Relaxed point defects in Ta9VO25 (I-4)

Each is one defect in a periodic cell, named by the atoms that it adds and removes. Nearby atoms may have rearranged, and its site needn't be the most stable one. Unless it was free, the lattice is the bulk crystal's, which may come from another functional.

Ge in place of one V atom (GeO75Ta27V2, charge +2, atomic moments summing to 0.9 μB), loosely relaxed in r2SCAN:
105
Lattice="0 0 -11.4833 7.8671 -7.8671 -5.7416 -7.8671 -7.8671 -5.7416" pbc="T T T"
Ta 1.533 -12.233 -19.158
O -0.228 -11.237 -19.177
O 0.701 -13.849 -19.132
O -2.793 -12.44 -19.078
Ta -2.031 -10.81 -19.144
O 0.845 -8.967 -17.329
O 1.694 -11.709 -17.246
O 4.422 -10.7 -17.18
O -2.32 -10.309 -17.245
Ta 2.813 -9.74 -17.223
Ta -4.441 -9.459 -17.227
O -6.072 -8.651 -17.228
O 3.481 -8.044 -17.224
Ta 1.412 -12.189 -15.354
O 0.73 -13.866 -15.346
O -2.792 -12.304 -15.341
O -0.262 -11.286 -15.299
Ta -1.995 -10.604 -15.312
O 2.361 -10.121 -15.326
O -3.888 -9.579 -15.303
O -7.844 -7.848 -15.317
O 1.2 -7.009 -15.266
O 3.876 -6.102 -15.286
O -2.534 -5.534 -15.343
O -1.085 -8.745 -15.244
V 0.016 -7.809 -14.356
O 4.532 -10.703 -13.59
O -0.862 -6.647 -13.519
O 1.738 -11.729 -13.439
O -2.361 -10.354 -13.385
Ta 2.887 -9.899 -13.421
Ta -4.396 -9.383 -13.373
O -6.03 -8.58 -13.397
O 3.436 -8.123 -13.389
Ta 7.848 -7.85 -13.408
O -3.432 -7.645 -13.408
O 5.997 -7.132 -13.401
Ta 4.319 -6.408 -13.384
Ta -2.831 -5.918 -13.408
O 2.331 -5.361 -13.383
O -1.798 -3.952 -13.413
O -4.518 -5.079 -13.345
O 0.878 -8.876 -13.102
Ta -0.029 -15.699 -11.492
O 0.765 -13.871 -11.499
Ta 1.615 -12.261 -11.494
O -0.159 -11.25 -11.517
Ta -1.889 -10.601 -11.476
O 2.685 -10.312 -11.547
O -3.911 -9.585 -11.469
O 3.859 -6.15 -11.476
O -2.418 -5.584 -11.486
Ta 1.861 -5.061 -11.484
O 0.236 -4.178 -11.538
Ta -1.574 -3.442 -11.513
O 2.85 -3.385 -11.451
O -0.925 -1.742 -11.477
O -2.792 -12.307 -11.428
O -1.311 -8.713 -11.388
Ge 0.386 -8.37 -11.406
O 0.948 -6.73 -11.335
O 1.1 -9.124 -10.015
O 1.803 -11.805 -9.584
O 4.516 -10.688 -9.638
Ta 2.848 -9.75 -9.551
Ta -4.396 -9.399 -9.567
O -6.002 -8.543 -9.573
Ta 7.853 -7.861 -9.58
O 6.063 -7.022 -9.589
Ta 4.401 -6.26 -9.576
Ta -2.975 -5.843 -9.606
O 2.388 -5.301 -9.559
O -4.579 -5.049 -9.613
O -1.724 -4.061 -9.617
O -2.385 -10.391 -9.532
O 3.556 -8.054 -9.495
O -3.371 -7.641 -9.544
O -0.524 -8.681 -8.382
O 2.483 -10.164 -7.677
O -3.937 -9.657 -7.653
O -7.857 -7.868 -7.666
O -2.412 -5.594 -7.735
Ta 1.987 -5.012 -7.673
O 0.234 -4.411 -7.734
Ta -1.488 -3.51 -7.691
O -0.761 -1.842 -7.692
O 1.256 -6.914 -7.602
O 3.924 -6.041 -7.648
O 2.79 -3.317 -7.624
O -1.55 -8.52 -7.513
V 0.083 -7.763 -6.724
O -4.471 -5.131 -5.874
O -3.421 -7.691 -5.767
O -0.819 -6.645 -5.786
Ta -2.775 -5.985 -5.766
O -1.753 -3.969 -5.802
O 0.007 -0.02 -5.754
O 6.044 -7.011 -5.735
Ta 4.403 -6.215 -5.724
O 2.353 -5.328 -5.724
Ta -1.573 -3.472 -3.864
Ta 1.912 -5.031 -3.828
O 0.17 -4.449 -3.844
O 2.725 -3.328 -3.81
O -0.758 -1.834 -3.844

Ge in place of one V atom (GeO150Ta54V5, charge -1), loosely relaxed in r2SCAN:
210
Lattice="7.8671 7.8671 9.5694 -7.8671 7.8671 9.5694 0 -15.7341 3.8278" pbc="T T T"
O 0.003 0 1.913
O -0.17 -11.355 3.809
O 0.171 -4.378 3.808
Ta -1.624 -3.467 3.827
O -0.828 -1.814 3.83
O 1.814 -0.826 3.829
Ta 0.004 -0.004 3.827
O -1.82 0.818 3.82
O 0.817 1.819 3.831
O 1.196 -6.968 3.862
Ge 0 -7.867 4.784
O 1.783 -11.78 5.736
O 0.899 -9.064 5.705
O -0.899 -6.671 5.705
O -1.782 -3.955 5.737
O -0.003 0.003 5.742
O -3.976 1.773 5.747
O 1.776 3.973 5.74
Ta -2.717 -6.033 5.76
O 2.334 -5.356 5.751
O -0.174 -11.347 7.64
Ta -1.864 -10.644 7.633
Ta 1.865 -5.092 7.634
O 0.175 -4.387 7.638
O -3.41 -2.772 7.649
O 1.823 -0.815 7.648
O 3.411 2.782 7.641
O -0.176 4.393 7.637
Ta -1.866 5.095 7.638
O -2.78 -12.326 7.691
Ta 1.627 -12.271 7.652
O 2.504 -10.201 7.657
O -1.154 -8.746 7.677
O 1.152 -6.99 7.675
O 3.894 -6.091 7.663
O -2.502 -5.533 7.656
Ta -1.625 -3.464 7.652
O 2.779 -3.408 7.69
O -0.816 -1.818 7.66
Ta 3.469 -1.625 7.654
O -4.394 -0.175 7.673
Ta 0.004 0 7.655
O 4.393 0.176 7.676
O -1.818 0.817 7.653
Ta -3.465 1.621 7.657
O 0.817 1.822 7.66
Ta 5.095 1.865 7.673
O -5.546 2.486 7.662
O -2.78 3.41 7.671
Ta 1.624 3.468 7.656
O 2.489 5.552 7.65
O -3.893 6.093 7.66
V -0.001 -7.868 8.596
O 0.877 -9.019 9.521
O -0.877 -6.717 9.521
O 4.457 5.09 9.544
O 0.875 6.714 9.532
O 4.458 -10.646 9.563
O -2.32 -10.354 9.571
Ta 2.773 -9.733 9.581
Ta -4.401 -9.49 9.57
O 3.477 -8.044 9.579
O -3.475 -7.691 9.58
Ta 4.401 -6.243 9.572
Ta -2.772 -6.001 9.58
O 2.319 -5.384 9.57
O -4.457 -5.089 9.559
O 5.09 -4.459 9.58
O -1.771 -3.975 9.565
Ta 6.002 -2.773 9.557
O -5.382 -2.319 9.569
O 3.977 -1.773 9.573
O 0.002 0.001 9.569
O -6.718 0.877 9.619
O -3.971 1.775 9.572
O 5.38 2.32 9.568
Ta -6 2.773 9.558
O 1.773 3.978 9.563
Ta 6.243 4.403 9.567
O -5.087 4.457 9.576
O -2.32 5.377 9.57
Ta 2.779 6.02 9.582
O 7.052 6.047 9.572
Ta -4.403 6.246 9.574
O -6.049 7.049 9.57
O 3.479 7.703 9.583
O -3.407 -2.778 11.449
O 3.408 2.781 11.447
O -1.155 -8.743 11.515
O 1.151 -6.993 11.515
O 3.892 -6.085 11.487
O -2.485 -5.548 11.475
Ta 1.865 -5.096 11.467
O 0.175 -4.395 11.464
O -6.091 -3.893 11.476
Ta -1.622 -3.464 11.482
O 2.772 -3.41 11.489
O 5.534 -2.503 11.483
Ta -5.091 -1.864 11.505
O -0.813 -1.82 11.487
Ta 3.466 -1.626 11.485
O -6.989 -1.152 11.464
O 1.821 -0.817 11.477
O -4.386 -0.174 11.498
Ta 0.003 0.002 11.484
O 4.387 0.175 11.5
O -1.817 0.817 11.479
O 6.989 1.156 11.464
Ta -3.464 1.626 11.487
O 0.816 1.823 11.486
Ta 5.091 1.865 11.504
O -5.531 2.504 11.482
O -2.771 3.41 11.491
Ta 1.624 3.469 11.48
O 6.089 3.898 11.475
O -0.174 4.398 11.462
Ta -1.866 5.097 11.469
O 2.493 5.553 11.476
O -3.895 6.085 11.487
O -1.156 6.994 11.516
O 1.151 8.741 11.522
V -0.002 -7.867 12.439
V -0.002 7.866 12.441
Ta 7.862 -7.861 13.397
O -3.473 -7.694 13.408
O 6.052 -7.042 13.396
O -0.875 -6.712 13.36
Ta 4.416 -6.202 13.403
O -7.039 -6.052 13.395
Ta -2.774 -6 13.411
O 2.316 -5.37 13.401
O -4.453 -5.093 13.364
Ta -6.243 -4.399 13.396
O 5.089 -4.444 13.423
O -1.779 -3.975 13.388
Ta 6.032 -2.716 13.378
O -5.355 -2.334 13.388
O 3.955 -1.783 13.401
O 6.67 -0.898 13.431
O 0.002 0.001 13.396
O -3.954 1.782 13.402
O 5.355 2.335 13.387
Ta -6.031 2.717 13.379
O 1.78 3.975 13.387
O -5.088 4.444 13.423
O 4.454 5.092 13.369
O -2.315 5.368 13.401
Ta 2.773 6.001 13.412
Ta -4.417 6.204 13.404
O 0.873 6.711 13.361
O 3.471 7.694 13.417
O -3.477 8.03 13.412
O -0.875 9.02 13.365
Ta 4.402 9.489 13.396
Ta -2.778 9.715 13.412
O 2.316 10.358 13.404
O -4.457 10.638 13.39
O 3.893 -6.088 15.32
O -2.5 -5.552 15.308
Ta 1.849 -5.087 15.297
O 0.163 -4.39 15.295
Ta -1.662 -3.449 15.309
O 2.773 -3.413 15.34
O -3.423 -2.78 15.285
O 5.534 -2.512 15.32
Ta -5.149 -1.836 15.33
O -0.827 -1.814 15.313
Ta 3.465 -1.625 15.311
O 1.814 -0.828 15.31
O -4.379 -0.171 15.328
Ta 0 -0.002 15.311
O 4.378 0.17 15.33
O -1.814 0.827 15.309
Ta -3.465 1.624 15.312
O 0.827 1.812 15.313
O 3.424 2.779 15.285
O -2.773 3.412 15.343
Ta 1.662 3.446 15.308
O -0.162 4.389 15.295
Ta -1.849 5.085 15.297
O 2.497 5.547 15.309
O -3.891 6.088 15.32
O -1.153 6.992 15.349
O -2.491 10.183 15.309
Ta 1.865 10.638 15.297
O 0.175 11.34 15.3
Ta -1.625 12.266 15.304
O 2.778 12.323 15.337
O 1.152 8.742 15.351
V -0.002 7.866 16.272
O -1.782 -3.974 17.222
O 3.97 -1.779 17.233
O 0 0 17.225
O 1.782 3.972 17.222
O -2.314 5.38 17.231
Ta 2.771 6 17.242
O 0.874 6.713 17.194
O -0.876 9.021 17.195
O -1.773 11.758 17.219
O -0.816 -1.823 19.136
O 1.82 -0.816 19.136
Ta -0.002 -0.001 19.138
O -1.821 0.815 19.139
O 0.815 1.819 19.141
Ta 1.623 3.465 19.136
O -0.175 4.392 19.128
O 0.177 11.343 19.128
O -1.151 6.991 19.189
V -0.002 7.868 20.114
O 0 -0.005 21.052

Rh in place of one V atom (O75RhTa27V2, charge -2), loosely relaxed in r2SCAN:
105
Lattice="0 0 -11.4833 7.8671 -7.8671 -5.7416 -7.8671 -7.8671 -5.7416" pbc="T T T"
Ta 1.577 -12.234 -19.153
O -0.177 -11.303 -19.162
O 0.789 -13.893 -19.132
O -2.708 -12.341 -19.099
Ta -1.891 -10.616 -19.141
O 1.792 -11.765 -17.242
O 4.434 -10.602 -17.223
O -2.265 -10.315 -17.19
Ta 2.732 -9.725 -17.224
Ta -4.389 -9.497 -17.191
O 0.834 -9.017 -17.238
O -6.044 -8.68 -17.206
O 3.423 -8.041 -17.214
O 0.834 -13.927 -15.315
O -2.748 -12.342 -15.3
Ta 1.733 -12.321 -15.316
O -0.15 -11.354 -15.297
Ta -1.841 -10.681 -15.287
O 2.426 -10.145 -15.291
O -3.876 -9.609 -15.285
O 7.865 -7.865 -15.304
O 3.879 -6.123 -15.284
O -2.425 -5.591 -15.291
O -1.107 -8.745 -15.043
O 1.108 -6.99 -15.04
V 0.001 -7.87 -14.099
O 4.497 -10.66 -13.479
O -4.493 -5.07 -13.482
O 1.81 -11.783 -13.402
O -2.412 -10.502 -13.4
Ta 2.839 -9.765 -13.374
Ta -4.405 -9.503 -13.376
O -6.049 -8.664 -13.422
O 3.501 -8.063 -13.382
O -3.505 -7.672 -13.382
O 6.047 -7.076 -13.416
Ta 4.403 -6.231 -13.375
Ta -2.838 -5.97 -13.372
O 2.417 -5.231 -13.4
O -1.809 -3.953 -13.401
O 0.87 -9.002 -13.057
O -0.874 -6.74 -13.058
O 0.829 -13.918 -11.479
Ta 1.649 -12.27 -11.493
O -0.152 -11.347 -11.513
Ta -1.858 -10.65 -11.476
O 2.632 -10.287 -11.515
O -4.048 -9.676 -11.466
O -1.676 -8.84 -11.516
O -7.864 -7.868 -11.479
O 1.654 -6.892 -11.538
O 4.039 -6.059 -11.465
O -2.632 -5.449 -11.513
Ta 1.86 -5.087 -11.476
O 0.155 -4.384 -11.511
Ta -1.647 -3.466 -11.493
O -0.829 -1.816 -11.48
Ta 0.001 0 -11.476
O -2.899 -12.337 -11.435
Rh -0.006 -7.871 -11.443
O 2.893 -3.393 -11.436
O 0.911 -8.944 -10.045
O -0.914 -6.797 -10.041
O 1.747 -11.749 -9.586
O 4.413 -10.617 -9.586
Ta 2.566 -9.625 -9.602
Ta -4.401 -9.471 -9.557
Ta 4.4 -6.264 -9.556
Ta -2.565 -6.112 -9.602
O -4.416 -5.124 -9.592
O -1.745 -3.987 -9.586
O -2.376 -10.442 -9.531
O -6.067 -8.691 -9.519
O 3.497 -8.027 -9.527
O -3.5 -7.707 -9.524
O 6.066 -7.043 -9.524
O 2.37 -5.3 -9.533
O 2.4 -10.132 -7.677
O -1.145 -8.719 -7.669
O 1.147 -7.018 -7.669
O -2.401 -5.601 -7.677
Ta 1.891 -5.119 -7.657
O 0.177 -4.433 -7.673
Ta -1.577 -3.501 -7.67
O -0.786 -1.843 -7.652
O -3.878 -9.649 -7.628
O 7.865 -7.865 -7.642
O 3.878 -6.089 -7.628
O 2.713 -3.397 -7.623
Ta -0.001 0 -7.65
V 0.002 -7.869 -6.722
O -0.831 -6.718 -5.758
O -1.792 -3.968 -5.758
O -3.419 -7.694 -5.734
O 6.046 -7.049 -5.721
Ta 4.389 -6.237 -5.706
Ta -2.729 -6.009 -5.74
O 2.264 -5.421 -5.706
O -4.433 -5.134 -5.743
Ta 1.84 -5.054 -3.803
O 0.149 -4.381 -3.809
Ta -1.732 -3.415 -3.832
O 2.744 -3.392 -3.817
O -0.836 -1.806 -3.831
Ta 0.001 -0.001 -3.816

Rh in place of one V atom (O75RhTa27V2), loosely relaxed in r2SCAN:
105
Lattice="0 0 -11.4833 7.8671 -7.8671 -5.7416 -7.8671 -7.8671 -5.7416" pbc="T T T"
O -0.175 -11.35 -19.159
Ta -1.868 -10.657 -19.151
O 0.823 -13.918 -19.122
O -2.783 -12.331 -19.097
Ta 1.631 -12.267 -19.129
O 0.904 -8.97 -17.307
O 1.752 -11.752 -17.227
O 4.472 -10.643 -17.229
O -2.316 -10.35 -17.219
Ta 2.798 -9.694 -17.212
Ta -4.39 -9.454 -17.22
O -6.039 -8.673 -17.227
O 3.516 -8.025 -17.21
O 0.784 -13.901 -15.309
O -2.776 -12.328 -15.286
Ta 1.579 -12.244 -15.319
O -0.194 -11.321 -15.318
Ta -1.889 -10.625 -15.317
O 2.487 -10.167 -15.321
O -3.897 -9.638 -15.296
O -1.146 -8.735 -15.285
O -7.857 -7.872 -15.309
O 3.899 -6.075 -15.308
O -2.476 -5.552 -15.309
O 1.155 -6.999 -15.249
V -0.003 -7.879 -14.332
O 1.783 -11.762 -13.406
O 4.46 -10.631 -13.421
O -2.303 -10.316 -13.379
Ta 2.767 -9.732 -13.386
Ta -4.395 -9.483 -13.379
O 0.863 -9.054 -13.428
O -6.047 -8.691 -13.378
O 3.462 -8.035 -13.38
Ta -7.859 -7.864 -13.395
O -3.485 -7.689 -13.383
O 6.049 -7.055 -13.415
O -0.886 -6.735 -13.411
Ta 4.404 -6.256 -13.4
Ta -2.767 -6.001 -13.372
O 2.325 -5.368 -13.394
O -4.452 -5.091 -13.404
O -1.755 -3.981 -13.393
O 0.843 -13.931 -11.488
O -2.745 -12.284 -11.452
Ta 1.614 -12.27 -11.486
O -0.163 -11.369 -11.511
Ta -1.787 -10.504 -11.48
O 2.522 -10.194 -11.486
O -3.882 -9.624 -11.47
O 7.844 -7.867 -11.481
O 1.203 -7.015 -11.519
O 3.904 -6.093 -11.479
O -2.51 -5.542 -11.479
Ta 1.894 -5.056 -11.503
O 0.181 -4.416 -11.473
Ta -1.621 -3.467 -11.477
O 2.796 -3.394 -11.454
O -0.792 -1.83 -11.48
O -1.064 -8.739 -11.322
Rh 0.184 -7.777 -10.251
O 1.804 -11.796 -9.571
O 4.49 -10.652 -9.558
Ta 2.807 -9.771 -9.551
Ta -4.403 -9.501 -9.562
O -6.049 -8.683 -9.58
O 3.397 -8.035 -9.567
Ta -7.861 -7.865 -9.568
O 6.02 -7.09 -9.561
Ta 4.396 -6.251 -9.566
Ta -2.841 -5.98 -9.551
O 2.316 -5.369 -9.574
O -4.499 -5.062 -9.615
O -1.782 -3.964 -9.567
O -2.344 -10.376 -9.544
O 0.822 -9.321 -9.544
O -3.498 -7.687 -9.534
O -0.922 -6.569 -9.522
O 1.123 -7.01 -7.787
O 3.896 -6.082 -7.655
O -2.538 -5.519 -7.657
Ta 1.868 -5.086 -7.673
O 0.179 -4.386 -7.654
Ta -1.625 -3.458 -7.656
O -0.81 -1.818 -7.655
O 2.538 -10.208 -7.645
O -3.91 -9.644 -7.644
O -1.16 -8.738 -7.642
O 2.787 -3.414 -7.64
V 0.003 -7.85 -6.755
O -0.849 -6.682 -5.837
O 2.301 -5.411 -5.754
O -4.447 -5.085 -5.754
Ta 7.859 -7.863 -5.741
O -3.449 -7.687 -5.722
O 6.066 -7.029 -5.744
Ta 4.446 -6.158 -5.745
Ta -2.77 -5.98 -5.723
O -1.77 -3.964 -5.74
Ta 1.877 -5.119 -3.847
O 0.184 -4.414 -3.839
Ta -1.585 -3.477 -3.82
O 2.765 -3.417 -3.827
O -0.79 -1.83 -3.82
O -0.001 -0.006 -1.914

Rh in place of one V atom (O75RhTa27V2, charge +2, atomic moments summing to 1.8 μB), loosely relaxed in r2SCAN:
105
Lattice="0 0 -11.4833 7.8671 -7.8671 -5.7416 -7.8671 -7.8671 -5.7416" pbc="T T T"
O 0.828 -13.923 -19.152
O -0.176 -11.349 -19.154
O -2.799 -12.313 -19.124
Ta 1.616 -12.278 -19.146
Ta -1.866 -10.644 -19.147
O 0.885 -9.029 -17.255
O 1.765 -11.768 -17.23
O 4.472 -10.666 -17.247
O -2.337 -10.351 -17.225
Ta 2.762 -9.791 -17.213
Ta -4.366 -9.378 -17.231
O -6.026 -8.622 -17.233
O 3.453 -8.084 -17.196
O 0.754 -13.893 -15.301
O -2.797 -12.341 -15.289
Ta 1.511 -12.235 -15.306
O -0.215 -11.323 -15.342
Ta -1.921 -10.631 -15.325
O 2.481 -10.204 -15.312
O -3.899 -9.632 -15.308
O -1.161 -8.755 -15.28
O 1.16 -6.982 -15.281
O 3.898 -6.104 -15.307
O -2.483 -5.531 -15.313
V 0.001 -7.869 -14.377
O 1.737 -11.755 -13.401
O 4.446 -10.665 -13.411
O -2.321 -10.359 -13.379
Ta 2.777 -9.733 -13.39
Ta -4.41 -9.484 -13.391
O 0.871 -9.009 -13.429
O -6.054 -8.695 -13.386
O 3.478 -8.043 -13.383
O -3.477 -7.693 -13.387
O 6.055 -7.039 -13.384
O -0.87 -6.726 -13.432
Ta 4.41 -6.251 -13.391
Ta -2.776 -6.002 -13.392
O 2.32 -5.378 -13.378
O -4.446 -5.071 -13.414
O -1.738 -3.98 -13.402
O 0.758 -13.883 -11.478
O -2.77 -12.404 -11.474
Ta 1.595 -12.262 -11.492
O -0.182 -11.262 -11.47
Ta -1.949 -10.768 -11.49
O 2.478 -10.163 -11.478
O -3.872 -9.652 -11.477
O -1.236 -8.655 -11.504
O 1.233 -7.081 -11.497
O 3.87 -6.084 -11.476
O -2.477 -5.573 -11.48
Ta 1.947 -4.969 -11.49
O 0.18 -4.472 -11.467
Ta -1.597 -3.472 -11.493
O 2.769 -3.332 -11.475
O -0.76 -1.851 -11.481
Rh -0.003 -7.87 -10.537
O 1.783 -11.737 -9.578
O 4.534 -10.637 -9.579
O -2.297 -10.35 -9.576
Ta 2.897 -9.814 -9.565
Ta -4.395 -9.463 -9.562
O -6.017 -8.628 -9.573
O 3.396 -8.048 -9.587
O -3.395 -7.688 -9.592
O 6.016 -7.107 -9.574
Ta 4.395 -6.271 -9.562
Ta -2.897 -5.922 -9.567
O 2.297 -5.386 -9.575
O -4.534 -5.099 -9.582
O -1.783 -3.996 -9.578
O -0.001 0 -9.571
O 0.789 -9.081 -9.546
O -0.785 -6.649 -9.547
O 2.487 -10.187 -7.677
O -3.887 -9.604 -7.654
O 3.886 -6.131 -7.653
O -2.489 -5.548 -7.678
Ta 1.866 -5.091 -7.664
O 0.175 -4.389 -7.669
Ta -1.616 -3.457 -7.664
O -0.827 -1.814 -7.669
Ta 0 -0.001 -7.655
O -1.141 -8.742 -7.62
O 1.143 -6.995 -7.618
O 2.797 -3.421 -7.642
V -0.001 -7.867 -6.676
O 6.024 -7.115 -5.751
O -0.887 -6.706 -5.774
O -4.473 -5.069 -5.767
O -3.455 -7.651 -5.717
Ta 4.365 -6.358 -5.748
Ta -2.764 -5.944 -5.731
O 2.337 -5.384 -5.742
O -1.765 -3.968 -5.747
O 0.001 0.001 -5.74
O 0.215 -4.413 -3.855
Ta 1.922 -5.103 -3.842
Ta -1.511 -3.501 -3.824
O 2.797 -3.394 -3.807
O -0.754 -1.842 -3.821
Ta -0.001 0 -3.828
O -0.001 0.001 -1.914
Ta 0 0 0

Rh in place of one V atom (O75RhTa27V2, charge +4), loosely relaxed in r2SCAN:
105
Lattice="0 0 -11.4833 7.8671 -7.8671 -5.7416 -7.8671 -7.8671 -5.7416" pbc="T T T"
O -2.774 -12.321 -19.179
O 0.792 -13.899 -19.136
Ta 1.537 -12.244 -19.112
O -0.189 -11.316 -19.142
Ta -1.898 -10.618 -19.145
O -0.001 -15.728 -17.207
O 1.741 -11.765 -17.194
O 4.466 -10.703 -17.191
O -2.35 -10.372 -17.226
Ta 2.757 -9.811 -17.185
Ta -4.361 -9.339 -17.23
O 0.892 -9.036 -17.235
O -6.022 -8.599 -17.225
O 3.45 -8.109 -17.184
O 0.665 -13.852 -15.269
O -2.776 -12.39 -15.267
Ta 1.43 -12.205 -15.269
O -0.234 -11.257 -15.299
Ta -2.001 -10.684 -15.323
O 2.44 -10.168 -15.255
O -3.88 -9.613 -15.305
O -1.173 -8.731 -15.316
O 7.864 -7.863 -15.297
O 1.18 -7.007 -15.315
O 3.882 -6.124 -15.305
O -2.437 -5.566 -15.257
V 0.003 -7.868 -14.481
O 1.741 -11.737 -13.364
O 4.487 -10.662 -13.362
O -2.355 -10.399 -13.378
Ta 2.859 -9.789 -13.355
Ta -4.421 -9.48 -13.381
O -6.041 -8.653 -13.388
O 3.431 -8.046 -13.351
O -3.445 -7.685 -13.365
O 6.037 -7.089 -13.388
Ta 4.421 -6.254 -13.384
Ta -2.85 -5.95 -13.356
O 2.358 -5.328 -13.382
O -4.477 -5.069 -13.363
O -1.736 -4.001 -13.365
O 0.777 -8.977 -13.315
O -0.766 -6.77 -13.321
O -1.543 -8.728 -11.735
Rh 0.004 -7.906 -11.716
O 1.494 -6.98 -11.68
O 0.753 -13.874 -11.451
O -2.808 -12.435 -11.469
Ta 1.583 -12.258 -11.458
Ta -1.979 -10.806 -11.465
O -3.954 -9.693 -11.472
O 3.948 -6.041 -11.475
Ta 1.982 -4.929 -11.471
Ta -1.58 -3.479 -11.459
O 2.81 -3.296 -11.471
O -0.75 -1.861 -11.453
Ta 0.002 -0.001 -11.466
O -0.197 -11.249 -11.433
O 2.431 -10.134 -11.433
O -2.422 -5.609 -11.433
O 0.2 -4.481 -11.431
O 0.314 -8.529 -9.898
O -0.319 -7.318 -9.852
O -2.303 -10.32 -9.588
Ta -4.378 -9.386 -9.567
O -5.984 -8.534 -9.551
O 3.31 -8.057 -9.604
O -3.326 -7.673 -9.6
O 5.978 -7.206 -9.559
Ta 4.374 -6.349 -9.571
O 2.317 -5.4 -9.585
O -4.591 -5.122 -9.554
O 1.778 -11.697 -9.542
O 4.598 -10.603 -9.548
Ta 2.959 -9.87 -9.54
Ta -2.958 -5.865 -9.542
O -1.773 -4.038 -9.543
O 2.475 -10.17 -7.659
O -3.871 -9.58 -7.656
O 3.877 -6.16 -7.656
O -2.47 -5.565 -7.662
Ta 1.905 -5.119 -7.663
O 0.196 -4.421 -7.655
O 2.781 -3.417 -7.688
O -0.784 -1.838 -7.655
O -1.129 -8.743 -7.6
O 7.859 -7.866 -7.64
O 1.132 -6.997 -7.608
Ta -1.528 -3.493 -7.63
Ta 0.001 -0.001 -7.642
V 0.002 -7.866 -6.653
O -0.883 -6.693 -5.751
O -3.441 -7.629 -5.711
O 6.025 -7.132 -5.742
Ta 4.363 -6.398 -5.749
Ta -2.755 -5.926 -5.704
O 2.355 -5.369 -5.743
O -4.464 -5.034 -5.708
O -1.739 -3.969 -5.712
Ta 2.005 -5.051 -3.839
O 0.237 -4.48 -3.817
Ta -1.427 -3.532 -3.787
O 2.783 -3.346 -3.788
O -0.659 -1.885 -3.792
Ta -0.001 -0.001 -3.81

Rh in place of one V atom (O75RhTa27V2, charge -4), loosely relaxed in r2SCAN:
105
Lattice="0 0 -11.4833 7.8671 -7.8671 -5.7416 -7.8671 -7.8671 -5.7416" pbc="T T T"
O 0.805 -13.901 -19.16
Ta 1.617 -12.243 -19.18
O -0.181 -11.33 -19.164
O -2.704 -12.347 -19.12
Ta -1.878 -10.628 -19.137
O 1.769 -11.771 -17.269
O 4.457 -10.613 -17.319
O -2.285 -10.335 -17.186
Ta 2.759 -9.752 -17.249
Ta -4.407 -9.534 -17.189
O 0.844 -9.013 -17.183
O -6.049 -8.697 -17.214
O 3.431 -8.058 -17.213
O 2.568 -10.249 -15.358
O 0.804 -13.924 -15.334
O -2.755 -12.322 -15.269
Ta 1.72 -12.314 -15.336
O -0.154 -11.324 -15.291
Ta -1.83 -10.623 -15.275
O -3.913 -9.618 -15.277
O 3.881 -6.125 -15.286
O -2.429 -5.601 -15.269
O -1.209 -8.741 -15.004
O 1.121 -6.934 -15.001
V 0.021 -7.909 -14.072
O 0.97 -9.263 -13.463
O -4.474 -5.08 -13.46
O 1.827 -11.845 -13.408
O 4.505 -10.707 -13.446
O -2.446 -10.495 -13.379
Ta 2.817 -9.757 -13.408
Ta -4.411 -9.52 -13.371
O -6.048 -8.664 -13.383
O 3.556 -8.079 -13.422
Ta 7.863 -7.866 -13.388
O -3.503 -7.69 -13.353
O 6.062 -7.056 -13.434
Ta 4.4 -6.231 -13.377
Ta -2.787 -6 -13.351
O 2.448 -5.188 -13.394
O -1.796 -3.977 -13.391
O -0.873 -6.686 -13.077
O 1.79 -6.955 -11.677
O 0.808 -13.923 -11.464
Ta 1.609 -12.257 -11.508
O -0.163 -11.349 -11.522
Ta -1.874 -10.602 -11.473
O 2.627 -10.283 -11.528
O -4.004 -9.692 -11.462
O -1.523 -8.837 -11.499
O 7.86 -7.86 -11.476
Rh -0.025 -7.637 -11.471
O 4.082 -6.044 -11.463
O -2.602 -5.479 -11.479
Ta 1.841 -5.141 -11.475
O 0.14 -4.39 -11.517
Ta -1.627 -3.487 -11.476
O -0.82 -1.823 -11.478
Ta -0.009 -0.009 -11.474
O -2.815 -12.389 -11.416
O 2.855 -3.419 -11.41
O 0.932 -8.867 -10.055
O -0.885 -6.637 -9.703
O 1.73 -11.727 -9.596
O 4.421 -10.631 -9.562
Ta 2.534 -9.592 -9.634
O -4.457 -5.121 -9.6
O -1.766 -3.944 -9.567
O 0.025 -0.034 -9.558
O -2.373 -10.423 -9.522
Ta -4.404 -9.491 -9.544
O -6.065 -8.689 -9.536
O 3.525 -8.016 -9.544
O -3.477 -7.743 -9.528
O 6.075 -7.032 -9.489
Ta 4.416 -6.238 -9.544
Ta -2.585 -6.103 -9.545
O 2.341 -5.359 -9.539
O 2.372 -10.13 -7.697
Ta 1.871 -5.141 -7.652
O 0.162 -4.469 -7.659
O -3.895 -9.668 -7.619
O -1.128 -8.748 -7.634
O -7.835 -7.869 -7.638
O 1.18 -7.048 -7.613
O 3.876 -6.085 -7.622
O -2.492 -5.562 -7.618
Ta -1.605 -3.498 -7.639
O 2.687 -3.407 -7.628
O -0.781 -1.845 -7.622
V 0.006 -7.881 -6.681
O -0.854 -6.731 -5.751
O -3.444 -7.71 -5.723
O 6.035 -7.096 -5.721
Ta 4.389 -6.24 -5.704
Ta -2.774 -6.013 -5.711
O 2.279 -5.411 -5.707
O -4.467 -5.147 -5.667
O -1.782 -3.984 -5.724
Ta 1.826 -5.082 -3.793
O 0.163 -4.356 -3.801
Ta -1.742 -3.42 -3.81
O 2.759 -3.396 -3.829
O -0.846 -1.798 -3.819
Ta -0.001 -0.002 -3.813
